Relaxed structures: P-4m2 InGaSb2(100) [zincblende (110)] on C2/c Y2SiO5(20-1)

4 cells of InGaSb2(100) on 2 of Y2SiO5(20-1), with [001] along [010]; the film is strained by +4.9% and +0.5% in the plane and −2.0% along its normal. The learned potential PET-MAD placed the film on the substrate, for up to three pairs of terminations. DFT then relaxed up to 6 Å on each side of the interface, with the rest of the substrate held and the rest of the film rigid, and the same atoms of each slab alone.

The interface (20 Ga, 20 In, 120 O, 40 Sb, 24 Si and 48 Y atoms), relaxed in r2SCAN+rVV10:
272
Lattice="6.704 0 0 0 17.875 0 0 0 56" pbc="T T F"
O 3.131 0.918 6.99
O 6.483 9.856 6.99
O 0.349 5.807 7.542
O 3.701 14.744 7.542
Y 4.958 5.235 7.929
O 4.934 7.508 7.947
Y 1.606 14.172 7.929
O 1.582 16.445 7.947
O 3.585 3.387 8.024
O 0.233 12.325 8.024
Si 2.755 1.951 8.143
Y 0.362 7.988 8.118
Si 6.107 10.889 8.143
Y 3.714 16.925 8.118
O 2.525 8.719 8.366
O 5.877 17.656 8.366
O 1.224 2.347 8.615
O 4.576 11.284 8.615
Si 3.66 7.705 8.938
Si 0.308 16.643 8.938
Y 5.622 1.935 9.01
O 3.182 6.132 8.961
Y 2.27 10.873 9.01
O 6.534 15.07 8.961
Y 1.448 4.76 9.097
Y 4.8 13.697 9.097
O 3.427 1.187 9.474
O 5.942 4.146 9.479
O 0.075 10.125 9.474
O 2.59 13.084 9.479
O 0.807 6.858 10.095
O 4.159 15.795 10.095
O 4.192 8.215 10.381
O 0.84 17.152 10.381
O 6.092 1.834 11.044
O 2.74 10.772 11.044
Y 1.714 1.258 11.188
Y 5.066 10.195 11.188
O 1.453 3.858 11.368
O 4.805 12.796 11.368
Si 0.591 7.222 11.648
Si 3.943 16.159 11.648
Y 5.89 4.036 11.714
Y 2.538 12.974 11.714
O 3.839 4.965 11.815
O 0.487 13.903 11.815
O 6.633 8.68 11.924
O 3.281 17.618 11.924
O 3.361 2.421 12.271
O 6.266 6.15 12.301
O 0.009 11.358 12.271
O 2.914 15.087 12.301
Si 2.741 3.924 12.404
Y 4.201 7.116 12.39
Si 6.093 12.862 12.404
Y 0.849 16.053 12.39
O 1.938 7.293 12.6
O 5.29 16.231 12.6
Y 5.062 0.92 12.792
Y 1.71 9.857 12.792
O 0.649 0.375 13
O 4.001 9.313 13
O 5.722 2.968 13.665
O 2.37 11.906 13.665
O 2.37 4.363 13.912
O 5.722 13.301 13.912
O 4.001 6.956 14.577
O 0.649 15.894 14.577
Y 1.71 6.412 14.785
Y 5.062 15.349 14.785
O 5.29 0.038 14.977
O 1.938 8.976 14.977
Y 0.849 0.216 15.187
Si 6.093 3.407 15.172
Y 4.201 9.153 15.187
Si 2.741 12.345 15.172
O 2.914 1.182 15.275
O 0.009 4.911 15.306
O 6.266 10.119 15.275
O 3.361 13.848 15.306
O 0.438 2.356 15.841
O 6.695 7.564 15.81
O 3.79 11.293 15.841
O 3.344 16.502 15.81
Si 3.963 0.131 15.944
Y 2.503 3.322 15.929
Si 0.611 9.068 15.944
Y 5.855 12.259 15.929
O 4.766 3.5 16.139
O 1.414 12.437 16.139
Y 4.994 6.064 16.331
Y 1.642 15.001 16.331
O 2.703 5.519 16.539
O 6.055 14.457 16.539
O 4.334 8.112 17.204
O 0.982 17.049 17.204
O 4.334 0.57 17.451
O 0.982 9.507 17.451
O 2.703 3.162 18.116
O 6.055 12.1 18.116
Y 4.994 2.618 18.324
Y 1.642 11.555 18.324
O 4.766 5.182 18.516
O 1.414 14.119 18.516
Y 2.503 5.36 18.726
Si 3.963 8.551 18.712
Y 5.855 14.297 18.726
Si 0.611 17.488 18.712
O 6.695 1.117 18.845
O 0.438 6.325 18.815
O 3.344 10.054 18.845
O 3.79 15.263 18.815
O 0.009 3.771 19.35
O 3.361 12.708 19.35
O 2.914 7.5 19.38
O 6.266 16.437 19.38
Si 6.093 5.274 19.483
Y 0.849 8.466 19.468
Si 2.741 14.212 19.483
Y 4.201 17.403 19.468
O 5.29 8.643 19.678
O 1.938 17.581 19.678
Y 1.71 2.27 19.87
Y 5.062 11.207 19.87
O 4.001 1.725 20.078
O 0.649 10.663 20.078
O 2.37 4.318 20.743
O 5.722 13.255 20.743
O 5.722 5.713 20.991
O 2.37 14.651 20.991
O 0.649 8.306 21.655
O 4.001 17.244 21.655
Y 5.062 7.761 21.864
Y 1.71 16.699 21.864
O 1.938 1.388 22.056
O 5.29 10.326 22.056
Y 4.196 1.586 22.25
Si 2.805 4.779 22.235
Y 0.887 10.48 22.236
O 6.294 2.471 22.302
O 3.35 6.309 22.299
O 2.935 11.56 22.287
Si 6.065 13.667 22.275
O 6.696 15.171 22.422
O 3.213 9.028 22.704
O 3.918 3.758 22.828
Y 5.997 4.614 22.941
O 0.436 12.622 22.91
Si 0.627 1.458 23.043
Si 3.935 10.467 22.966
Y 2.46 13.619 23.002
O 0.051 17.808 22.967
O 1.533 4.828 23.282
O 4.744 13.754 23.262
Y 1.723 7.449 23.419
Y 4.98 16.347 23.441
O 6.124 6.794 23.558
O 2.671 15.807 23.643
O 4.374 0.549 24.223
O 0.637 9.356 24.153
O 0.942 1.955 24.542
O 4.187 10.847 24.518
O 3.663 7.695 25.139
O 6.105 4.548 25.184
O 2.545 13.464 25.278
Y 1.625 4.007 25.533
Y 4.81 12.902 25.516
Y 5.788 6.74 25.617
O 4.645 15.411 25.625
Si 3.886 1.025 25.693
O 3.36 2.585 25.74
Si 0.392 9.879 25.657
O 1.443 6.501 25.775
Y 2.382 15.695 25.786
O 6.433 11.367 25.855
O 0.303 16.512 26.101
O 2.735 17.86 26.156
Si 2.953 6.811 26.327
O 1.869 10.164 26.252
O 3.784 5.401 26.42
O 6.089 8.826 26.393
Y 0.657 0.883 26.532
Y 3.981 9.751 26.486
O 5.175 1.18 26.678
O 6.455 13.987 26.691
Si 5.865 15.53 26.743
Y 5.135 3.487 26.815
Y 1.481 12.37 26.835
O 0.506 2.987 27.067
O 3.833 11.873 27.334
O 3.358 7.77 27.593
O 5.3 16.113 28.121
Sb 2.241 14.508 29.087
Sb 1.615 5.344 29.189
Sb 2.251 0.796 29.256
Ga 3.496 12.089 29.291
Sb 1.646 10.119 29.367
Ga 4.006 16.485 29.423
Ga 2.88 7.722 29.489
Ga 3.041 3.209 29.891
Sb 4.981 7.772 31.346
In 0.403 14.383 31.283
In 0.341 0.973 31.397
Sb 5.204 12.234 31.382
Sb 5.18 3.2 31.465
In 0.042 5.553 31.527
In 0.115 9.956 31.645
Sb 5.369 16.593 31.636
Sb 1.993 5.485 33.612
Ga 3.561 7.707 33.623
Ga 3.604 12.216 33.587
Sb 2.039 14.4 33.605
Sb 2.048 0.997 33.653
Ga 3.54 3.231 33.656
Sb 2.051 9.954 33.69
Ga 3.584 16.623 33.653
In 0.215 1.007 35.816
Sb 5.155 3.242 35.813
In 0.215 5.475 35.816
Sb 5.155 7.711 35.813
In 0.215 9.944 35.816
Sb 5.155 12.18 35.813
In 0.215 14.413 35.816
Sb 5.155 16.648 35.813
Sb 2.034 1.008 37.992
Ga 3.574 3.242 37.99
Sb 2.034 5.477 37.992
Ga 3.574 7.711 37.99
Sb 2.034 9.945 37.992
Ga 3.574 12.18 37.99
Sb 2.034 14.414 37.992
Ga 3.574 16.648 37.99
In 0.215 1.007 40.17
Sb 5.155 3.242 40.167
In 0.215 5.475 40.17
Sb 5.155 7.711 40.167
In 0.215 9.944 40.17
Sb 5.155 12.18 40.167
In 0.215 14.413 40.17
Sb 5.155 16.648 40.167
Sb 2.034 1.008 42.346
Ga 3.574 3.242 42.344
Sb 2.034 5.477 42.346
Ga 3.574 7.711 42.344
Sb 2.034 9.945 42.346
Ga 3.574 12.18 42.344
Sb 2.034 14.414 42.346
Ga 3.574 16.648 42.344
In 0.215 1.007 44.524
Sb 5.155 3.242 44.521
In 0.215 5.475 44.524
Sb 5.155 7.711 44.521
In 0.215 9.944 44.524
Sb 5.155 12.18 44.521
In 0.215 14.413 44.524
Sb 5.155 16.648 44.521
Sb 2.072 1.004 46.712
Ga 3.602 3.238 46.741
Sb 2.072 5.473 46.712
Ga 3.602 7.707 46.741
Sb 2.072 9.941 46.712
Ga 3.602 12.176 46.741
Sb 2.072 14.41 46.712
Ga 3.602 16.645 46.741
In 6.46 0.998 48.284
In 6.46 5.467 48.284
In 6.46 9.936 48.284
In 6.46 14.405 48.284
Sb 4.976 3.232 49.039
Sb 4.976 7.7 49.039
Sb 4.976 12.169 49.039
Sb 4.976 16.638 49.039

The strained slab of P-4m2 InGaSb2(100) [zincblende (110)] alone (20 Ga, 20 In and 40 Sb atoms), relaxed in r2SCAN+rVV10:
80
Lattice="6.704 0 0 0 17.875 0 0 0 33.6" pbc="T T F"
Sb 1.903 0.982 6.783
Sb 1.903 5.45 6.782
Sb 1.905 9.919 6.784
Sb 1.904 14.389 6.783
Ga 3.104 3.216 7.63
Ga 3.104 7.684 7.63
Ga 3.104 12.155 7.63
Ga 3.104 16.623 7.63
In 0.238 0.985 9.11
In 0.238 5.454 9.109
In 0.238 9.923 9.11
In 0.238 14.392 9.109
Sb 5.182 3.22 9.276
Sb 5.183 7.688 9.276
Sb 5.183 12.157 9.276
Sb 5.182 16.626 9.276
Sb 1.993 0.985 11.374
Ga 3.545 3.22 11.43
Sb 1.993 5.454 11.374
Ga 3.545 7.688 11.43
Sb 1.993 9.922 11.374
Ga 3.545 12.157 11.43
Sb 1.993 14.391 11.373
Ga 3.545 16.626 11.43
In 0.201 0.983 13.586
Sb 5.141 3.218 13.583
In 0.201 5.452 13.586
Sb 5.141 7.687 13.583
In 0.201 9.92 13.586
Sb 5.141 12.156 13.583
In 0.201 14.389 13.586
Sb 5.141 16.625 13.583
Sb 2.02 0.984 15.762
Ga 3.56 3.218 15.761
Sb 2.02 5.453 15.762
Ga 3.56 7.687 15.761
Sb 2.02 9.921 15.762
Ga 3.56 12.156 15.761
Sb 2.02 14.39 15.762
Ga 3.56 16.625 15.761
In 0.201 0.983 17.94
Sb 5.141 3.218 17.937
In 0.201 5.452 17.94
Sb 5.141 7.687 17.937
In 0.201 9.92 17.94
Sb 5.141 12.156 17.937
In 0.201 14.389 17.94
Sb 5.141 16.625 17.937
Sb 2.02 0.984 20.116
Ga 3.56 3.218 20.115
Sb 2.02 5.453 20.116
Ga 3.56 7.687 20.115
Sb 2.02 9.921 20.116
Ga 3.56 12.156 20.115
Sb 2.02 14.39 20.116
Ga 3.56 16.625 20.115
In 0.201 0.983 22.294
Sb 5.141 3.218 22.291
In 0.201 5.452 22.294
Sb 5.141 7.687 22.291
In 0.201 9.92 22.294
Sb 5.141 12.156 22.291
In 0.201 14.389 22.294
Sb 5.141 16.625 22.291
Sb 2.058 0.98 24.483
Ga 3.589 3.215 24.512
Sb 2.058 5.449 24.483
Ga 3.589 7.683 24.512
Sb 2.058 9.918 24.483
Ga 3.589 12.152 24.512
Sb 2.058 14.386 24.483
Ga 3.589 16.621 24.512
In 6.446 0.975 26.054
In 6.446 5.443 26.054
In 6.446 9.912 26.054
In 6.446 14.381 26.054
Sb 4.962 3.208 26.809
Sb 4.962 7.677 26.809
Sb 4.962 12.145 26.809
Sb 4.962 16.614 26.809

The interface (20 Ga, 20 In, 120 O, 40 Sb, 24 Si and 48 Y atoms), relaxed in r2SCAN+rVV10:
272
Lattice="6.704 0 0 0 17.875 0 0 0 56" pbc="T T F"
O 3.131 0.918 6.881
O 6.483 9.856 6.881
O 0.349 5.807 7.433
O 3.701 14.744 7.433
Y 4.958 5.235 7.819
O 4.934 7.508 7.837
Y 1.606 14.172 7.819
O 1.582 16.445 7.837
O 3.585 3.387 7.914
O 0.233 12.325 7.914
Si 2.755 1.951 8.033
Y 0.362 7.988 8.008
Si 6.107 10.889 8.033
Y 3.714 16.925 8.008
O 2.525 8.719 8.256
O 5.877 17.656 8.256
O 1.224 2.347 8.505
O 4.576 11.284 8.505
Si 3.66 7.705 8.829
Si 0.308 16.643 8.829
Y 5.622 1.935 8.9
O 3.182 6.132 8.851
Y 2.27 10.873 8.9
O 6.534 15.07 8.851
Y 1.448 4.76 8.988
Y 4.8 13.697 8.988
O 3.427 1.187 9.364
O 5.942 4.146 9.369
O 0.075 10.125 9.364
O 2.59 13.084 9.369
O 0.807 6.858 9.985
O 4.159 15.795 9.985
O 4.192 8.215 10.272
O 0.84 17.152 10.272
O 6.092 1.834 10.934
O 2.74 10.772 10.934
Y 1.714 1.258 11.078
Y 5.066 10.195 11.078
O 1.453 3.858 11.258
O 4.805 12.796 11.258
Si 0.591 7.222 11.538
Si 3.943 16.159 11.538
Y 5.89 4.036 11.604
Y 2.538 12.974 11.604
O 3.839 4.965 11.705
O 0.487 13.903 11.705
O 6.633 8.68 11.814
O 3.281 17.618 11.814
O 3.361 2.421 12.161
O 6.266 6.15 12.192
O 0.009 11.358 12.161
O 2.914 15.087 12.192
Si 2.741 3.924 12.295
Y 4.201 7.116 12.28
Si 6.093 12.862 12.295
Y 0.849 16.053 12.28
O 1.938 7.293 12.49
O 5.29 16.231 12.49
Y 5.062 0.92 12.682
Y 1.71 9.857 12.682
O 0.649 0.375 12.89
O 4.001 9.313 12.89
O 5.722 2.968 13.555
O 2.37 11.906 13.555
O 2.37 4.363 13.802
O 5.722 13.301 13.802
O 4.001 6.956 14.467
O 0.649 15.894 14.467
Y 1.71 6.412 14.675
Y 5.062 15.349 14.675
O 5.29 0.038 14.867
O 1.938 8.976 14.867
Y 0.849 0.216 15.077
Si 6.093 3.407 15.063
Y 4.201 9.153 15.077
Si 2.741 12.345 15.063
O 2.914 1.182 15.166
O 0.009 4.911 15.196
O 6.266 10.119 15.166
O 3.361 13.848 15.196
O 0.438 2.356 15.731
O 6.695 7.564 15.701
O 3.79 11.293 15.731
O 3.344 16.502 15.701
Si 3.963 0.131 15.834
Y 2.503 3.322 15.819
Si 0.611 9.068 15.834
Y 5.855 12.259 15.819
O 4.766 3.5 16.029
O 1.414 12.437 16.029
Y 4.994 6.064 16.221
Y 1.642 15.001 16.221
O 2.703 5.519 16.429
O 6.055 14.457 16.429
O 4.334 8.112 17.094
O 0.982 17.049 17.094
O 4.334 0.57 17.342
O 0.982 9.507 17.342
O 2.703 3.162 18.006
O 6.055 12.1 18.006
Y 4.994 2.618 18.215
Y 1.642 11.555 18.215
O 4.766 5.182 18.407
O 1.414 14.119 18.407
Y 2.503 5.36 18.617
Si 3.963 8.551 18.602
Y 5.855 14.297 18.617
Si 0.611 17.488 18.602
O 6.695 1.117 18.735
O 0.438 6.325 18.705
O 3.344 10.054 18.735
O 3.79 15.263 18.705
O 0.009 3.771 19.24
O 3.361 12.708 19.24
O 2.914 7.5 19.27
O 6.266 16.437 19.27
Si 6.093 5.274 19.373
Y 0.849 8.466 19.358
Si 2.741 14.212 19.373
Y 4.201 17.403 19.358
O 5.29 8.643 19.569
O 1.938 17.581 19.569
Y 1.71 2.27 19.761
Y 5.062 11.207 19.761
O 4.001 1.725 19.969
O 0.649 10.663 19.969
O 2.37 4.318 20.634
O 5.722 13.255 20.634
O 5.722 5.713 20.881
O 2.37 14.651 20.881
O 0.649 8.306 21.546
O 4.001 17.244 21.546
Y 5.062 7.761 21.754
Y 1.71 16.699 21.754
O 1.938 1.388 21.946
O 5.29 10.326 21.946
Y 4.199 1.577 22.148
Si 2.801 4.775 22.125
Y 0.884 10.478 22.126
O 6.292 2.48 22.222
O 3.36 6.299 22.193
O 2.929 11.56 22.167
Si 6.064 13.665 22.163
O 6.703 15.167 22.315
O 3.214 9.022 22.574
O 3.902 3.749 22.733
Y 5.982 4.623 22.832
Si 3.926 10.463 22.84
O 0.43 12.619 22.804
O 0.037 17.816 22.845
Si 0.632 1.457 22.939
Y 2.453 13.62 22.891
O 4.734 13.753 23.136
O 1.524 4.834 23.167
Y 1.728 7.444 23.311
Y 4.989 16.347 23.326
O 6.128 6.805 23.459
O 2.665 15.819 23.535
O 4.342 0.541 24.145
O 0.709 9.37 24.069
O 0.97 1.932 24.442
O 4.167 10.838 24.395
O 3.641 7.647 24.996
O 6.099 4.544 25.072
O 2.553 13.487 25.169
Y 1.649 4.002 25.398
Y 4.824 12.893 25.382
Y 5.779 6.734 25.517
O 4.66 15.411 25.468
Si 3.902 1.02 25.629
Si 0.397 9.874 25.566
O 3.368 2.577 25.691
O 1.426 6.474 25.698
O 6.451 11.369 25.727
Y 2.397 15.706 25.659
O 0.319 16.537 25.939
Si 2.942 6.804 26.225
O 2.773 17.86 26.165
O 6.066 8.824 26.261
O 1.833 10.133 26.263
O 3.751 5.378 26.357
Y 3.964 9.748 26.351
Y 0.684 0.89 26.454
O 6.512 13.998 26.479
O 5.212 1.193 26.587
Si 5.893 15.528 26.574
Y 5.171 3.498 26.715
Y 1.503 12.376 26.722
O 0.551 3.012 26.957
O 3.805 11.869 27.148
O 3.357 7.787 27.454
O 5.322 16.04 27.962
Sb 1.982 14.476 29.147
Sb 1.349 5.448 29.233
Sb 1.928 0.76 29.37
Sb 1.485 10.123 29.38
In 3.533 12.104 29.383
In 3.893 16.526 29.406
In 2.94 7.735 29.595
In 2.976 3.267 29.874
Sb 5.255 7.789 31.344
Sb 5.394 3.218 31.354
Sb 5.462 12.25 31.42
Ga 0.412 14.424 31.358
Ga 0.322 0.952 31.493
Ga 0.065 5.542 31.535
Ga 0.187 10.002 31.613
Sb 5.559 16.606 31.591
In 3.556 3.265 33.605
Sb 1.749 5.499 33.638
In 3.552 7.72 33.617
In 3.594 12.213 33.59
Sb 1.819 14.407 33.645
In 3.571 16.637 33.633
Sb 1.822 1.026 33.695
Sb 1.807 9.965 33.713
Ga 0.199 1.021 35.82
Sb 5.363 3.256 35.821
Ga 0.199 5.49 35.82
Sb 5.363 7.724 35.821
Ga 0.199 9.959 35.82
Sb 5.363 12.193 35.821
Ga 0.199 14.428 35.82
Sb 5.363 16.662 35.821
Sb 1.78 1.021 37.996
In 3.544 3.255 37.999
Sb 1.78 5.49 37.996
In 3.544 7.723 37.999
Sb 1.78 9.959 37.996
In 3.544 12.192 37.999
Sb 1.78 14.428 37.996
In 3.544 16.661 37.999
Ga 0.199 1.021 40.174
Sb 5.363 3.256 40.175
Ga 0.199 5.49 40.174
Sb 5.363 7.724 40.175
Ga 0.199 9.959 40.174
Sb 5.363 12.193 40.175
Ga 0.199 14.428 40.174
Sb 5.363 16.662 40.175
Sb 1.78 1.021 42.35
In 3.544 3.255 42.353
Sb 1.78 5.49 42.35
In 3.544 7.723 42.353
Sb 1.78 9.959 42.35
In 3.544 12.192 42.353
Sb 1.78 14.428 42.35
In 3.544 16.661 42.353
Ga 0.199 1.021 44.528
Sb 5.363 3.256 44.529
Ga 0.199 5.49 44.528
Sb 5.363 7.724 44.529
Ga 0.199 9.959 44.528
Sb 5.363 12.193 44.529
Ga 0.199 14.428 44.528
Sb 5.363 16.662 44.529
Sb 1.845 1.022 46.657
Sb 1.845 5.491 46.657
Sb 1.845 9.959 46.657
Sb 1.845 14.428 46.657
In 3.613 3.257 46.803
In 3.613 7.726 46.803
In 3.613 12.194 46.803
In 3.613 16.663 46.803
Ga 6.475 1.015 48.29
Ga 6.475 5.484 48.29
Ga 6.475 9.952 48.29
Ga 6.475 14.421 48.29
Sb 5.271 3.249 49.133
Sb 5.271 7.717 49.133
Sb 5.271 12.186 49.133
Sb 5.271 16.655 49.133

The strained slab of P-4m2 InGaSb2(100) [zincblende (110)] alone (20 Ga, 20 In and 40 Sb atoms), relaxed in r2SCAN+rVV10:
80
Lattice="6.704 0 0 0 17.875 0 0 0 33.6" pbc="T T F"
Sb 1.591 1.003 6.807
Sb 1.591 5.473 6.806
Sb 1.59 9.941 6.804
Sb 1.589 14.408 6.805
In 3.089 3.238 7.539
In 3.089 7.707 7.539
In 3.089 12.175 7.538
In 3.088 16.642 7.54
Ga 0.229 1.005 9.1
Sb 5.395 3.24 9.111
Ga 0.23 5.475 9.099
Sb 5.395 7.709 9.11
Ga 0.23 9.943 9.098
Sb 5.395 12.177 9.11
Ga 0.23 14.411 9.098
Sb 5.394 16.646 9.11
Sb 1.765 1.007 11.318
In 3.543 3.242 11.305
Sb 1.764 5.476 11.318
In 3.543 7.711 11.305
Sb 1.764 9.944 11.318
In 3.543 12.179 11.304
Sb 1.764 14.412 11.318
In 3.543 16.647 11.305
Ga 0.187 1.006 13.489
Sb 5.351 3.24 13.491
Ga 0.187 5.475 13.489
Sb 5.351 7.709 13.491
Ga 0.187 9.943 13.489
Sb 5.351 12.178 13.491
Ga 0.187 14.412 13.489
Sb 5.351 16.646 13.491
Sb 1.768 1.006 15.666
In 3.532 3.239 15.669
Sb 1.768 5.475 15.666
In 3.532 7.708 15.669
Sb 1.768 9.943 15.666
In 3.532 12.177 15.669
Sb 1.768 14.412 15.666
In 3.532 16.645 15.669
Ga 0.187 1.006 17.843
Sb 5.351 3.24 17.845
Ga 0.187 5.475 17.843
Sb 5.351 7.709 17.845
Ga 0.187 9.943 17.843
Sb 5.351 12.178 17.845
Ga 0.187 14.412 17.843
Sb 5.351 16.646 17.845
Sb 1.768 1.006 20.02
In 3.532 3.239 20.023
Sb 1.768 5.475 20.02
In 3.532 7.708 20.023
Sb 1.768 9.943 20.02
In 3.532 12.177 20.023
Sb 1.768 14.412 20.02
In 3.532 16.645 20.023
Ga 0.187 1.006 22.197
Sb 5.351 3.24 22.199
Ga 0.187 5.475 22.197
Sb 5.351 7.709 22.199
Ga 0.187 9.943 22.197
Sb 5.351 12.178 22.199
Ga 0.187 14.412 22.197
Sb 5.351 16.646 22.199
Sb 1.833 1.006 24.326
Sb 1.833 5.475 24.326
Sb 1.833 9.944 24.326
Sb 1.833 14.413 24.326
In 3.601 3.241 24.473
In 3.601 7.71 24.473
In 3.601 12.179 24.473
In 3.601 16.648 24.473
Ga 6.463 0.999 25.96
Ga 6.463 5.468 25.96
Ga 6.463 9.937 25.96
Ga 6.463 14.406 25.96
Sb 5.259 3.233 26.802
Sb 5.259 7.702 26.802
Sb 5.259 12.171 26.802
Sb 5.259 16.639 26.802
